Relaxed structures from a DFT study of a single Co adatom on Co(0001)

They can include metastable forms and reference structures, such as a clean host or a free molecule. Learned potentials proposed many of the starting structures, and made any amorphous part.

A clean slab (Co64, net moment 116.7 μB), relaxed in r2SCAN+rVV10 with the first 32 atoms held:
64
Lattice="9.8556 0 0 4.9278 8.5352 0 0 0 21.5" pbc="T T F"
Co 0 0 2
Co 2.464 0 2
Co 4.928 0 2
Co 7.392 0 2
Co 1.232 2.134 2
Co 3.696 2.134 2
Co 6.16 2.134 2
Co 8.624 2.134 2
Co 2.464 4.268 2
Co 4.928 4.268 2
Co 7.392 4.268 2
Co 9.856 4.268 2
Co 3.696 6.401 2
Co 6.16 6.401 2
Co 8.624 6.401 2
Co 11.088 6.401 2
Co 2.464 1.423 4.003
Co 4.928 1.423 4.003
Co 7.392 1.423 4.003
Co 9.856 1.423 4.003
Co 3.696 3.556 4.003
Co 6.16 3.556 4.003
Co 8.624 3.556 4.003
Co 11.088 3.556 4.003
Co 4.928 5.69 4.003
Co 7.392 5.69 4.003
Co 9.856 5.69 4.003
Co 12.319 5.69 4.003
Co 6.16 7.824 4.003
Co 8.624 7.824 4.003
Co 11.088 7.824 4.003
Co 13.551 7.824 4.003
Co 0 0 6.069
Co 2.464 0 6.069
Co 4.928 0 6.069
Co 7.392 0 6.069
Co 1.232 2.134 6.069
Co 3.696 2.134 6.069
Co 6.16 2.134 6.069
Co 8.624 2.134 6.069
Co 2.464 4.268 6.069
Co 4.928 4.268 6.069
Co 7.392 4.268 6.069
Co 9.856 4.268 6.069
Co 3.696 6.401 6.069
Co 6.16 6.401 6.069
Co 8.624 6.401 6.069
Co 11.088 6.401 6.069
Co 2.464 1.423 7.993
Co 4.928 1.423 7.993
Co 7.392 1.423 7.993
Co 9.856 1.423 7.993
Co 3.696 3.556 7.993
Co 6.16 3.556 7.993
Co 8.624 3.556 7.993
Co 11.088 3.556 7.993
Co 4.928 5.69 7.993
Co 7.392 5.69 7.993
Co 9.856 5.69 7.993
Co 12.319 5.69 7.993
Co 6.16 7.824 7.993
Co 8.624 7.824 7.993
Co 11.088 7.824 7.993
Co 13.551 7.824 7.993

A clean slab (Co64, net moment 111.1 μB), relaxed in RPBE with the first 32 atoms held:
64
Lattice="10.0624 0 0 5.0312 8.7143 0 0 0 21.9511" pbc="T T F"
Co 0 0 2.042
Co 2.516 0 2.042
Co 5.031 0 2.042
Co 7.547 0 2.042
Co 1.258 2.179 2.042
Co 3.773 2.179 2.042
Co 6.289 2.179 2.042
Co 8.805 2.179 2.042
Co 2.516 4.357 2.042
Co 5.031 4.357 2.042
Co 7.547 4.357 2.042
Co 10.062 4.357 2.042
Co 3.773 6.536 2.042
Co 6.289 6.536 2.042
Co 8.805 6.536 2.042
Co 11.32 6.536 2.042
Co 2.516 1.452 4.087
Co 5.031 1.452 4.087
Co 7.547 1.452 4.087
Co 10.062 1.452 4.087
Co 3.773 3.631 4.087
Co 6.289 3.631 4.087
Co 8.805 3.631 4.087
Co 11.32 3.631 4.087
Co 5.031 5.809 4.087
Co 7.547 5.809 4.087
Co 10.062 5.809 4.087
Co 12.578 5.809 4.087
Co 6.289 7.988 4.087
Co 8.805 7.988 4.087
Co 11.32 7.988 4.087
Co 13.836 7.988 4.087
Co 0 0 6.174
Co 2.516 0 6.174
Co 5.031 0 6.174
Co 7.547 0 6.174
Co 1.258 2.179 6.174
Co 3.773 2.179 6.174
Co 6.289 2.179 6.174
Co 8.805 2.179 6.174
Co 2.516 4.357 6.174
Co 5.031 4.357 6.174
Co 7.547 4.357 6.174
Co 10.062 4.357 6.174
Co 3.773 6.536 6.174
Co 6.289 6.536 6.174
Co 8.805 6.536 6.174
Co 11.32 6.536 6.174
Co 2.516 1.452 8.138
Co 5.031 1.452 8.138
Co 7.547 1.452 8.138
Co 10.062 1.452 8.138
Co 3.773 3.631 8.138
Co 6.289 3.631 8.138
Co 8.805 3.631 8.138
Co 11.32 3.631 8.138
Co 5.031 5.809 8.138
Co 7.547 5.809 8.138
Co 10.062 5.809 8.138
Co 12.578 5.809 8.138
Co 6.289 7.988 8.138
Co 8.805 7.988 8.138
Co 11.32 7.988 8.138
Co 13.836 7.988 8.138
